Relaxed surfaces of Hf3Si2S (Pmmn)

Miller indices refer to the conventional cell with roughly a = 3.6 Å, b = 3.6 Å, c = 15.8 Å. A slab's termination, or an adsorbate's site, needn't be the most stable one. Unless it was free, the lattice is the bulk crystal's, which may come from another functional.

A (001) slab (6 Hf, 2 S and 4 Si atoms), relaxed in RPBE:
12
Lattice="3.6779 0 0 0 3.7505 0 0 0 28.0536" pbc="T T F"
S 0.919 2.813 7.395
Hf 2.758 0.938 8.135
Hf 0.919 2.813 10.105
Si 2.758 0.938 10.778
Si 2.758 2.813 12.324
Hf 0.919 0.938 13.001
Hf 2.758 2.813 15.052
Si 0.919 0.938 15.729
Si 0.919 2.813 17.276
Hf 2.758 0.938 17.949
Hf 0.919 2.813 19.919
S 2.758 0.938 20.658

A (001) slab with O added as an adsorbate (24 Hf, 1 O, 8 S and 16 Si atoms), relaxed in RPBE with the first 24 atoms held:
49
Lattice="0 7.5011 0 -7.3558 -3.7505 0 0 0 28.0536" pbc="T T F"
S -6.436 -0.938 6.145
S -2.758 -0.938 6.145
S -6.436 2.813 6.145
S -2.758 2.813 6.145
Hf -4.597 0.938 6.885
Hf -0.919 0.938 6.885
Hf -4.597 4.688 6.885
Hf -0.919 4.688 6.885
Hf -6.436 -0.938 8.855
Hf -2.758 -0.938 8.855
Hf -6.436 2.813 8.855
Hf -2.758 2.813 8.855
Si -4.597 0.938 9.528
Si -0.919 0.938 9.528
Si -4.597 4.688 9.528
Si -0.919 4.688 9.528
Si -4.597 -0.938 11.074
Si -4.597 2.813 11.074
Si -0.919 2.813 11.074
Si -0.919 6.563 11.074
Hf -6.436 -2.813 11.751
Hf -6.436 0.938 11.751
Hf -2.758 0.938 11.751
Hf -2.758 4.688 11.751
Hf -4.593 -0.938 13.796
Hf -4.59 2.813 13.802
Hf -0.927 2.813 13.802
Hf -0.924 6.563 13.796
Si -6.436 -2.813 14.485
Si -6.436 0.938 14.485
Si -2.758 0.924 14.49
Si -2.758 4.702 14.49
Si -6.433 -0.938 16.041
Si -6.44 2.813 16.041
Si -2.758 2.813 16.047
Si -2.758 -0.938 16.111
Hf -4.606 0.945 16.7
Hf -0.91 0.945 16.7
Hf -4.606 4.681 16.7
Hf -0.91 4.681 16.7
Hf -6.382 -0.938 18.689
Hf -6.49 2.813 18.689
Hf -2.758 2.813 18.689
Hf -2.758 -0.938 19.279
S -4.664 1.028 19.365
S -0.852 1.028 19.365
S -4.664 4.598 19.365
S -0.852 4.598 19.365
O -2.759 -0.938 21.066

A (001) slab (24 Hf, 8 S and 16 Si atoms), relaxed in RPBE with the first 24 atoms held:
48
Lattice="0 7.5011 0 -7.3558 -3.7505 0 0 0 28.0536" pbc="T T F"
S -6.436 -0.938 6.145
S -2.758 -0.938 6.145
S -6.436 2.813 6.145
S -2.758 2.813 6.145
Hf -4.597 0.938 6.885
Hf -0.919 0.938 6.885
Hf -4.597 4.688 6.885
Hf -0.919 4.688 6.885
Hf -6.436 -0.938 8.855
Hf -2.758 -0.938 8.855
Hf -6.436 2.813 8.855
Hf -2.758 2.813 8.855
Si -4.597 0.938 9.528
Si -0.919 0.938 9.528
Si -4.597 4.688 9.528
Si -0.919 4.688 9.528
Si -4.597 -0.938 11.074
Si -4.597 2.813 11.074
Si -0.919 2.813 11.074
Si -0.919 6.563 11.074
Hf -6.436 -2.813 11.751
Hf -6.436 0.938 11.751
Hf -2.758 0.938 11.751
Hf -2.758 4.688 11.751
Hf -4.597 -0.938 13.804
Hf -4.597 2.813 13.804
Hf -0.92 2.813 13.804
Hf -0.919 6.563 13.804
Si -6.436 -2.813 14.483
Si -6.436 0.938 14.483
Si -2.758 0.938 14.483
Si -2.758 4.688 14.483
Si -6.436 -0.938 16.027
Si -2.758 -0.938 16.027
Si -6.436 2.813 16.027
Si -2.758 2.813 16.027
Hf -4.598 0.938 16.706
Hf -0.919 0.938 16.706
Hf -4.598 4.688 16.706
Hf -0.919 4.688 16.706
Hf -6.436 -0.938 18.674
Hf -2.758 -0.938 18.674
Hf -6.437 2.813 18.674
Hf -2.758 2.813 18.674
S -4.597 0.937 19.421
S -0.919 0.937 19.421
S -4.597 4.689 19.421
S -0.919 4.688 19.421
